Relaxed surfaces of Hg2Sb2O7 (Fd-3m)

Miller indices refer to the conventional cell with roughly a = 10.4 Å. A slab's termination, or an adsorbate's site, needn't be the most stable one. Unless it was free, the lattice is the bulk crystal's, which may come from another functional.

A (111) slab (16 Hg, 56 O and 16 Sb atoms), relaxed in r2SCAN with the first 38 atoms held:
88
Lattice="7.3517 0 0 0 12.7335 0 0 0 26.2853" pbc="T T F"
Hg 1.838 1.061 11.223
Sb 5.514 1.061 11.223
Sb 0 4.245 11.223
Sb 3.676 4.245 11.223
Sb 1.838 7.428 11.223
Hg 5.514 7.428 11.223
Sb 0 10.611 11.223
Sb 3.676 10.611 11.223
O 1.838 3.651 11.642
O 0.405 6.133 11.642
O 3.271 6.133 11.642
O 5.514 10.018 11.642
O 4.081 12.5 11.642
O 6.946 12.5 11.642
O 5.514 1.529 13.143
O 4.081 4.01 13.143
O 6.946 4.01 13.143
O 1.838 7.896 13.143
O 0.405 10.377 13.143
O 3.271 10.377 13.143
O 1.838 1.061 13.474
O 5.514 7.428 13.474
Hg 0 0 14.224
Hg 3.676 0 14.224
Hg 1.838 3.183 14.224
Sb 5.514 3.183 14.224
Hg 0 6.367 14.224
Hg 3.676 6.367 14.224
Sb 1.838 9.55 14.224
Hg 5.514 9.55 14.224
O 1.838 5.306 14.974
O 5.514 11.672 14.974
O 4.081 2.356 15.305
O 6.946 2.356 15.305
O 5.514 4.838 15.305
O 0.405 8.723 15.305
O 3.271 8.723 15.305
O 1.838 11.204 15.305
O 4.368 12.658 7.061
O 5.439 9.977 7.186
O 3.633 6.356 7.344
O 1.758 9.708 7.516
O 5.673 3.238 7.676
Hg 3.819 8.505 7.671
Hg 1.799 11.715 8.031
Hg 3.925 1.953 8.065
Hg 0.055 2.19 8.192
Hg 5.635 5.336 8.245
Sb 2.058 5.445 8.199
Hg 0.05 8.645 8.164
Sb 5.332 11.56 8.274
O 1.803 1.061 8.638
O 5.851 7.377 8.936
O 5.581 0.548 9.326
O 3.306 4.38 9.282
O 0.451 4.5 9.322
O 1.845 7.02 9.316
O 3.911 10.846 9.325
O 6.913 10.914 9.296
O 4.048 2.324 10.823
O 6.984 2.329 10.847
O 5.506 4.838 10.848
O 0.408 8.74 10.837
O 3.298 8.711 10.871
O 1.825 11.273 10.865
O 0.367 0.227 16.567
O 7.069 6.507 16.617
O 5.447 9.176 16.791
O 1.916 2.854 16.892
O 3.283 0.259 17.041
Sb 3.758 2.164 17.193
Sb 5.65 5.286 17.203
Hg 1.91 5.377 17.191
O 4.156 6.622 17.215
Sb 3.639 8.569 17.18
Hg 5.527 11.651 17.18
Sb 0.067 2.064 17.251
Sb 7.319 8.443 17.327
Sb 1.738 11.681 17.263
O 1.906 7.852 17.729
O 0.305 10.395 17.688
O 5.542 1.477 17.761
O 4.164 4.031 17.781
O 7.05 4 17.786
O 3.239 10.413 17.788
O 1.203 1.303 18.847
O 6.558 7.768 18.884
O 1.179 12.63 19.008

A (111) slab (16 Hg, 56 O and 16 Sb atoms), relaxed in r2SCAN with the first 38 atoms held:
88
Lattice="7.3517 0 0 0 12.7335 0 0 0 26.2853" pbc="T T F"
Hg 1.838 1.061 11.223
Sb 5.514 1.061 11.223
Sb 0 4.245 11.223
Sb 3.676 4.245 11.223
Sb 1.838 7.428 11.223
Hg 5.514 7.428 11.223
Sb 0 10.611 11.223
Sb 3.676 10.611 11.223
O 1.838 3.651 11.642
O 0.405 6.133 11.642
O 3.271 6.133 11.642
O 5.514 10.018 11.642
O 4.081 12.5 11.642
O 6.946 12.5 11.642
O 5.514 1.529 13.143
O 4.081 4.01 13.143
O 6.946 4.01 13.143
O 1.838 7.896 13.143
O 0.405 10.377 13.143
O 3.271 10.377 13.143
O 1.838 1.061 13.474
O 5.514 7.428 13.474
Hg 0 0 14.224
Hg 3.676 0 14.224
Hg 1.838 3.183 14.224
Sb 5.514 3.183 14.224
Hg 0 6.367 14.224
Hg 3.676 6.367 14.224
Sb 1.838 9.55 14.224
Hg 5.514 9.55 14.224
O 1.838 5.306 14.974
O 5.514 11.672 14.974
O 4.081 2.356 15.305
O 6.946 2.356 15.305
O 5.514 4.838 15.305
O 0.405 8.723 15.305
O 3.271 8.723 15.305
O 1.838 11.204 15.305
O 4.369 12.656 7.059
O 5.436 9.972 7.187
O 3.619 6.354 7.338
O 1.754 9.706 7.515
O 5.674 3.239 7.669
Hg 3.807 8.509 7.676
Hg 1.797 11.714 8.03
Hg 3.926 1.951 8.066
Hg 0.054 2.189 8.188
Hg 5.629 5.334 8.239
Sb 2.053 5.444 8.209
Hg 0.043 8.643 8.16
Sb 5.331 11.559 8.273
O 1.801 1.059 8.631
O 5.842 7.373 8.927
O 5.581 0.546 9.325
O 3.307 4.379 9.279
O 0.457 4.5 9.317
O 1.843 7.024 9.314
O 3.908 10.846 9.324
O 6.913 10.914 9.294
O 4.048 2.323 10.817
O 6.985 2.329 10.839
O 5.507 4.835 10.836
O 0.407 8.741 10.833
O 3.296 8.713 10.866
O 1.825 11.274 10.865
O 7.112 6.504 16.392
O 0.341 0.203 16.563
O 1.933 2.801 16.942
O 4.028 6.58 17.043
O 5.407 9.089 17.011
O 3.272 0.248 17.139
Sb 0.053 2.067 17.25
Sb 3.795 2.174 17.198
Hg 1.941 5.245 17.179
Sb 3.533 8.497 17.189
Hg 5.477 11.618 17.185
Sb 5.705 5.413 17.276
Sb 7.256 8.289 17.262
Sb 1.684 11.639 17.279
O 0.264 10.254 17.721
O 5.552 1.475 17.775
O 4.209 4.043 17.797
O 7.091 4.029 17.759
O 1.788 7.783 17.806
O 3.176 10.35 17.794
O 6.28 6.977 18.578
O 1.085 1.25 18.888
O 1.036 12.577 19.017

A (211) slab (20 Hg, 70 O and 20 Sb atoms), relaxed in r2SCAN:
110
Lattice="7.3517 0 0 0 18.0079 0 0 0 24.8913" pbc="T T F"
O 2.869 6.497 6.792
O 5.544 14.177 6.822
Hg 4.422 7.708 7.129
Sb 0.381 8.829 7.088
O 5.826 9.112 7.077
O 2.519 16.184 7.136
O 2.612 2.667 7.474
O 0.269 6.914 7.459
Hg 1.819 17.975 7.513
O 1.351 1.972 7.606
Hg 1.864 14.415 7.787
Sb 1.763 5.909 8.235
O 1.668 12.452 8.261
Sb 5.447 15.1 8.373
O 0.41 4.559 8.496
O 5.494 16.987 8.521
O 5.484 3.083 8.598
O 3.234 4.857 9.01
O 0.4 9.344 9.014
O 3.25 9.337 9.022
Hg 3.518 11.717 9.18
Hg 7.235 11.897 9.235
Sb 3.622 2.949 9.268
Sb 7.319 2.867 9.299
O 7.038 0.946 9.467
O 3.897 0.988 9.501
O 4.011 14.456 9.472
O 6.951 14.58 9.463
O 1.838 7.026 9.814
O 1.787 2.571 10.092
O 5.445 11.23 10.139
Sb 5.463 0.001 10.235
Hg 5.434 8.949 10.166
Sb 1.858 8.985 10.315
O 5.506 6.822 10.484
Hg 1.837 17.971 10.608
O 1.802 15.461 10.744
O 1.775 10.907 10.825
O 4.057 16.862 11.015
O 4.063 3.425 11.144
O 6.879 3.458 11.122
O 6.895 16.898 11.074
Hg 3.703 6.002 11.294
Hg 7.273 6.048 11.33
Sb 3.624 14.968 11.372
Sb 7.332 14.997 11.393
O 0.407 8.593 11.627
O 0.341 13.067 11.6
O 3.24 13.055 11.613
O 3.228 8.553 11.677
O 5.49 1.101 11.874
O 5.479 14.521 11.929
O 1.785 5.292 12.192
Hg 1.814 3.001 12.446
Sb 5.474 3.001 12.446
Sb 1.783 12.005 12.446
Hg 5.451 12.005 12.446
O 1.785 0.711 12.699
O 5.49 4.902 13.017
O 5.479 9.49 12.962
O 3.228 15.458 13.214
O 0.341 10.943 13.291
O 3.24 10.956 13.278
O 0.407 15.418 13.264
Sb 3.624 9.042 13.519
Sb 7.332 9.014 13.498
Hg 3.703 0.001 13.597
Hg 7.273 17.963 13.561
O 4.063 2.577 13.747
O 6.879 2.544 13.769
O 6.895 7.113 13.817
O 4.057 7.149 13.876
O 1.802 8.55 14.147
O 1.775 13.104 14.067
Hg 1.837 6.039 14.283
O 5.506 17.189 14.407
Sb 1.858 15.026 14.576
Sb 5.463 6.002 14.656
Hg 5.434 15.061 14.725
O 1.787 3.432 14.8
O 5.445 12.781 14.752
O 1.838 16.984 15.077
O 3.897 5.015 15.39
O 7.038 5.056 15.425
O 6.951 9.431 15.428
O 4.011 9.554 15.42
Sb 3.622 3.054 15.623
Sb 7.319 3.135 15.593
Hg 7.235 12.114 15.657
Hg 3.518 12.294 15.711
O 3.234 1.145 15.881
O 0.4 14.667 15.878
O 3.25 14.674 15.87
O 5.484 2.919 16.293
O 0.41 1.444 16.395
O 5.494 7.023 16.37
Sb 5.447 8.911 16.518
O 1.668 11.558 16.63
Sb 1.763 0.093 16.657
Hg 1.864 9.596 17.104
O 1.351 4.03 17.286
O 2.612 3.336 17.417
Hg 1.819 6.036 17.379
O 0.269 17.096 17.432
O 2.519 7.826 17.755
O 5.826 14.899 17.814
Sb 0.381 15.182 17.803
Hg 4.422 16.302 17.762
O 5.544 9.833 18.069
O 2.869 17.514 18.099

A (111) slab (8 Hg, 28 O and 8 Sb atoms), relaxed in r2SCAN with the first 18 atoms held:
44
Lattice="7.3517 0 0 -3.6759 6.3668 0 0 0 24.7846" pbc="T T F"
O 0.405 2.356 10.803
O 3.271 2.356 10.803
O 1.838 4.838 10.803
Sb 1.838 1.061 11.223
Hg 5.514 1.061 11.223
Sb 0 4.245 11.223
Sb 3.676 4.245 11.223
O -1.838 3.651 11.642
O -3.271 6.133 11.642
O -0.405 6.133 11.642
O 1.838 1.529 13.143
O 0.405 4.01 13.143
O 3.271 4.01 13.143
O 5.514 1.061 13.474
Hg 0 0 14.224
Hg 3.676 0 14.224
Hg -1.838 3.183 14.224
Sb 1.838 3.183 14.224
O -1.838 3.543 7.289
O -3.364 6.187 7.289
O -0.312 6.187 7.289
O 1.838 3.183 7.554
Hg -0.024 2.108 7.974
Hg 3.7 2.108 7.974
Hg 1.838 5.334 7.974
Sb -1.838 5.306 8.217
O 5.514 1.061 8.801
O 1.838 0.603 9.362
O -0.397 4.474 9.362
O 4.073 4.474 9.362
O -1.838 5.306 14.966
O 0.425 2.367 15.423
O 3.251 2.367 15.423
O 1.838 4.815 15.423
Hg -1.838 5.306 17.216
O 4.07 0.227 17.321
O 6.958 0.227 17.321
Sb 0.067 2.161 17.313
Sb 3.608 2.161 17.313
O 5.514 2.729 17.321
Sb 1.838 5.228 17.313
O 1.838 1.521 17.943
O 0.398 4.015 17.943
O 3.278 4.015 17.943

A (111) slab (8 Hg, 28 O and 8 Sb atoms), relaxed in r2SCAN with the first 18 atoms held:
44
Lattice="7.3517 0 0 -3.6759 6.3668 0 0 0 24.7846" pbc="T T F"
O 0.405 2.356 10.803
O 3.271 2.356 10.803
O 1.838 4.838 10.803
Sb 1.838 1.061 11.223
Hg 5.514 1.061 11.223
Sb 0 4.245 11.223
Sb 3.676 4.245 11.223
O -1.838 3.651 11.642
O -3.271 6.133 11.642
O -0.405 6.133 11.642
O 1.838 1.529 13.143
O 0.405 4.01 13.143
O 3.271 4.01 13.143
O 5.514 1.061 13.474
Hg 0 0 14.224
Hg 3.676 0 14.224
Hg -1.838 3.183 14.224
Sb 1.838 3.183 14.224
O -1.838 3.544 7.285
O -3.363 6.186 7.285
O -0.313 6.186 7.285
O 1.838 3.183 7.575
Hg -0.022 2.109 7.988
Hg 3.698 2.109 7.988
Hg 1.838 5.331 7.988
Sb -1.838 5.306 8.219
O 5.514 1.061 8.777
O 1.838 0.606 9.356
O -0.394 4.472 9.356
O 4.07 4.472 9.356
O -1.838 5.306 14.931
O 0.433 2.372 15.406
O 3.243 2.372 15.406
O 1.838 4.806 15.406
O 4.039 0.209 17.078
O 6.989 0.209 17.078
O 5.514 2.765 17.078
Hg -1.838 5.306 17.179
Sb 0.055 2.154 17.297
Sb 3.62 2.154 17.297
Sb 1.838 5.242 17.297
O 1.838 1.515 17.932
O 0.393 4.017 17.932
O 3.283 4.017 17.932

A (110) slab (12 Hg, 42 O and 12 Sb atoms), relaxed in r2SCAN with the first 22 atoms held:
66
Lattice="7.3517 0 0 0 10.3969 0 0 0 23.875" pbc="T T F"
O 4.081 3.899 10.816
O 6.946 3.899 10.816
O 0.405 6.498 10.816
O 3.271 6.498 10.816
Hg 1.838 2.599 11.221
Sb 5.514 2.599 11.221
Sb 1.838 7.798 11.221
Hg 5.514 7.798 11.221
O 4.081 1.3 11.627
O 6.946 1.3 11.627
O 0.405 9.097 11.627
O 3.271 9.097 11.627
Sb 0 0 13.059
Sb 3.676 0 13.059
O 1.838 0.726 13.059
O 5.514 3.326 13.059
O 1.838 3.899 13.059
Hg 0 5.198 13.059
Hg 3.676 5.198 13.059
O 5.514 6.498 13.059
O 1.838 7.071 13.059
O 5.514 9.67 13.059
O 4.022 1.499 6.964
O 7.005 1.499 6.964
O 0.346 8.898 6.964
O 3.33 8.898 6.964
Hg 1.838 1.887 7.187
Hg 5.514 8.509 7.187
Sb 5.514 2.591 7.648
Sb 1.838 7.806 7.648
O 4.121 3.932 7.905
O 6.907 3.932 7.905
O 0.445 6.465 7.905
O 3.231 6.465 7.905
Sb 0 5.198 9.323
Sb 3.676 5.198 9.323
Hg 0 0 9.351
Hg 3.676 0 9.351
O 5.514 1.816 9.42
O 1.838 4.436 9.44
O 5.514 5.961 9.44
O 1.838 8.581 9.42
O 1.838 1.151 9.459
O 5.514 9.246 9.459
O 4.043 1.324 14.443
O 6.985 1.324 14.443
O 0.367 9.073 14.443
O 3.309 9.073 14.443
Hg 1.838 2.523 14.842
Hg 5.514 7.874 14.842
Sb 5.514 2.521 14.929
Sb 1.838 7.876 14.929
O 4.072 3.875 15.395
O 6.955 3.875 15.395
O 0.397 6.522 15.395
O 3.279 6.522 15.395
Hg 0 0 16.643
Hg 3.676 0 16.643
O 1.838 1.15 16.559
O 5.514 9.247 16.559
O 5.514 1.716 16.7
Sb 0 5.198 16.739
Sb 3.676 5.198 16.739
O 1.838 8.681 16.7
O 1.838 4.79 17.373
O 5.514 5.606 17.373

A (331) slab (20 Hg, 70 O and 20 Sb atoms), relaxed in r2SCAN with the first 44 atoms held:
110
Lattice="7.3517 0 0 3.6759 16.0227 0 0 0 26.0745" pbc="T T F"
O 1.838 1.55 10.849
Sb 3.676 0.843 11.016
Sb 7.352 0.843 11.016
Hg 5.514 8.855 11.016
Sb 9.19 8.855 11.016
O 5.514 0.136 11.183
O 3.271 7.683 11.709
O 7.757 7.683 11.709
O 5.514 13.629 11.779
O 9.19 13.071 11.91
O 4.081 2.437 12.112
O 6.946 2.437 12.112
Hg 1.838 3.795 12.209
Sb 5.514 3.795 12.209
Hg 3.676 11.806 12.209
Hg 7.352 11.806 12.209
O 4.081 5.153 12.305
O 6.946 5.153 12.305
O 5.514 10.541 12.507
O 9.19 9.983 12.638
O 4.081 15.93 12.709
O 6.946 15.93 12.709
O 5.514 7.453 13.235
Sb 3.676 6.746 13.401
Sb 7.352 6.746 13.401
Sb 5.514 14.758 13.401
Hg 9.19 14.758 13.401
O 1.838 6.039 13.568
O 4.081 13.586 14.094
O 6.946 13.586 14.094
O 5.514 3.509 14.164
O 1.838 2.952 14.296
O 3.271 8.34 14.497
O 7.757 8.34 14.497
Hg 3.676 1.687 14.594
Hg 7.352 1.687 14.594
Hg 5.514 9.698 14.594
Sb 9.19 9.698 14.594
O 3.271 11.056 14.69
O 7.757 11.056 14.69
O 5.514 0.422 14.892
O 5.514 15.886 15.023
O 4.081 5.81 15.094
O 6.946 5.81 15.094
O 3.348 7.094 6.97
O 7.679 7.094 6.97
O 1.838 1.078 7.25
Hg 5.514 7.458 7.177
O 3.219 9.691 7.332
O 7.808 9.691 7.332
Sb 9.19 8.221 7.438
Hg 3.738 15.976 7.461
Hg 7.29 15.976 7.461
O 9.19 15.102 7.726
O 4.049 3.882 7.826
O 6.978 3.882 7.826
O 5.514 14.167 7.872
Hg 1.838 3.074 8.299
O 5.514 10.546 8.331
O 9.19 11.857 8.474
Sb 5.514 3.022 8.725
Sb 3.623 11.004 8.669
Sb 7.405 11.004 8.669
O 4.128 1.732 9.327
O 6.9 1.732 9.327
O 1.838 7.825 9.336
O 5.514 7.107 9.576
Hg 3.681 5.863 9.678
Hg 7.347 5.863 9.678
O 4.069 12.555 9.708
O 6.959 12.555 9.708
Sb 5.514 13.965 9.768
Hg 9.19 14.054 9.779
O 1.838 4.708 9.954
O 4.039 15.243 9.979
O 6.989 15.243 9.979
O 5.514 4.15 10.291
O 3.298 9.993 10.279
O 7.73 9.993 10.279
O 9.19 13.378 15.608
Hg 1.838 4.663 15.784
Sb 3.693 12.645 15.84
Sb 7.335 12.645 15.84
Sb 5.514 4.678 15.857
O 5.514 11.931 15.98
O 9.19 9.306 16.515
O 4.077 3.495 16.637
O 6.951 3.495 16.637
O 5.514 8.616 16.637
O 3.495 0.863 16.825
O 7.533 0.863 16.825
Hg 9.19 15.397 16.816
Hg 3.704 7.43 17.019
Hg 7.323 7.43 17.019
O 4.065 14.277 16.976
O 6.962 14.277 16.976
Sb 5.514 15.626 16.985
O 1.838 6.388 17.136
O 5.514 5.842 17.419
O 3.22 11.756 17.497
O 7.807 11.756 17.497
Sb 3.605 2.29 18.121
Sb 7.422 2.29 18.121
Sb 9.19 10.461 18.055
O 1.838 3.226 18.258
Hg 5.514 9.97 18.587
O 1.838 0.59 18.708
O 5.514 2.019 18.788
O 3.349 9.584 18.956
O 7.679 9.584 18.956

A (210) slab (20 Hg, 70 O and 20 Sb atoms), relaxed in r2SCAN with the first 44 atoms held:
110
Lattice="10.3969 0 0 -5.1984 11.6241 0 0 0 26.2289" pbc="T T F"
O 3.899 4.974 10.884
O 1.3 2 11.021
Sb 2.599 3.487 10.952
Hg 7.798 3.487 10.952
Hg 0 9.299 10.952
Sb 5.198 9.299 10.952
O 9.097 1.231 11.277
O -1.873 7.556 11.533
O 1.3 7.556 11.533
O 4.472 7.556 11.533
O 3.899 2.256 11.79
O 6.498 1.487 12.046
Hg 2.599 0 12.114
Sb 7.798 0 12.114
Hg 0 5.812 12.114
Sb 5.198 5.812 12.114
O 3.899 10.137 12.183
O -3.899 9.368 12.439
O -1.3 4.068 12.696
O 1.873 4.068 12.696
O 5.925 4.068 12.696
O 1.3 10.393 12.952
O -1.3 9.624 13.208
Hg 0 2.325 13.277
Sb 5.198 2.325 13.277
O 6.498 6.65 13.345
Sb -2.599 8.137 13.277
Hg 2.599 8.137 13.277
O 3.899 5.881 13.602
O 1.3 0.581 13.858
O 4.472 0.581 13.858
O 8.524 0.581 13.858
O -1.3 6.906 14.114
Sb 2.599 4.65 14.439
Hg 7.798 4.65 14.439
O 1.3 6.137 14.371
Sb 0 10.462 14.439
Hg 5.198 10.462 14.439
O 3.899 3.162 14.508
O 6.498 2.393 14.764
O -3.326 8.718 15.02
O 0.726 8.718 15.02
O 3.899 8.718 15.02
O 1.3 3.419 15.277
O 3.735 1.722 6.442
O 1.21 3.674 7.238
O -1.52 4.129 7.193
Sb -0.007 8.088 7.338
Hg 7.936 2.261 7.483
O 6.914 0.329 7.641
Sb 2.502 2.357 7.599
O 0.549 6.311 7.836
O 7.044 6.279 8.107
O 3.75 6.148 8.192
O 1.413 9.113 8.312
O 1.526 0.873 8.398
O 9.38 0.178 8.496
Sb -0.118 4.549 8.486
Hg 5.312 4.908 8.648
Sb 2.643 10.62 8.698
O -1.338 8.322 8.815
Hg -2.642 10.398 8.934
O 3.4 2.903 9.211
O -0.665 2.806 9.274
O 6.403 3.093 9.265
O 3.847 9.279 9.467
Hg 5.284 1.288 9.74
Sb -2.618 6.956 9.743
O 6.555 8.568 9.714
Sb 0.05 1.111 9.819
O -1.221 5.534 9.839
Hg 2.57 6.9 9.775
O 1.304 4.636 9.963
O -1.113 11.15 10.373
O 1.829 11.074 10.38
O -4.411 11.051 10.499
O 6.532 5.772 10.705
O 9.164 2.629 15.503
Hg 2.67 1.166 15.637
Sb 7.814 1.194 15.598
Sb 0.023 6.994 15.58
O 1.338 11.281 15.61
Hg 5.245 6.986 15.676
O 6.347 5.08 16.035
O -0.66 5.245 16.023
O -1.315 10.461 15.978
O 3.357 5.269 16.169
O 3.938 11.504 16.388
Hg 5.28 3.438 16.748
Hg 2.662 9.32 16.709
Sb -0.094 3.552 16.838
Sb -2.629 9.105 16.842
O -3.94 10.635 16.833
O -1.155 7.793 16.872
O 1.354 7.112 17.102
O 4.126 1.769 17.269
O 7.266 1.738 17.358
O 0.656 1.807 17.474
O 6.65 7.569 17.458
Hg 5.606 0.357 17.827
Sb 2.458 5.719 17.818
Hg -2.566 5.764 17.807
Sb -0.01 0.057 17.855
O -1.508 3.961 18.141
O 1.263 4.291 18.09
O 1.68 10.162 18.416
O -2.181 9.486 18.706
Hg -0.185 9.461 18.745
O 3.705 6.249 19.006
O 4.709 11.116 19.492
